Relaxed crystal structures

Mn9Fe (P4/mmm), relaxed in r2SCAN:
{"group": "P4/mmm", "cell": {"a": 3.068, "c": 15.121}, "sites": [["Fe", "1a", 0, 0, 0], ["Mn", "2h", 0.5, 0.5, 0.0917], ["Mn", "2g", 0, 0, 0.1897], ["Mn", "2h", 0.5, 0.5, 0.2922], ["Mn", "2g", 0, 0, 0.3945], ["Mn", "1d", 0.5, 0.5, 0.5]]}

Mn4Fe3 (I4/mmm), relaxed in r2SCAN:
{"group": "I4/mmm", "cell": {"a": 3.003, "c": 20.05}, "sites": [["Fe", "2a", 0, 0, 0], ["Mn", "4e", 0, 0, 0.4278], ["Mn", "4e", 0, 0, 0.1436], ["Fe", "4e", 0, 0, 0.2796]]}

Mn6Fe (R-3), relaxed in r2SCAN:
{"group": "R-3", "cell": {"a": 11.275, "c": 2.63}, "sites": [["Fe", "3a", 0, 0, 0], ["Mn", "18f", 0.4332, 0.1435, 0.0006]]}

Mn6Fe (C2/m), relaxed in r2SCAN:
{"group": "C2/m", "cell": {"a": 9.283, "b": 3.134, "c": 6.631, "beta": 98}, "sites": [["Mn", "4i", 0.1402, 0, 0.4252], ["Mn", "4i", 0.2899, 0, 0.8624], ["Mn", "4i", 0.4287, 0, 0.2691], ["Fe", "2a", 0, 0, 0]]}

Mn4Fe5 (I4/mmm), relaxed in r2SCAN:
{"group": "I4/mmm", "cell": {"a": 3.003, "c": 25.388}, "sites": [["Fe", "2a", 0, 0, 0], ["Fe", "4e", 0, 0, 0.4489], ["Mn", "4e", 0, 0, 0.1103], ["Mn", "4e", 0, 0, 0.3341], ["Fe", "4e", 0, 0, 0.2266]]}
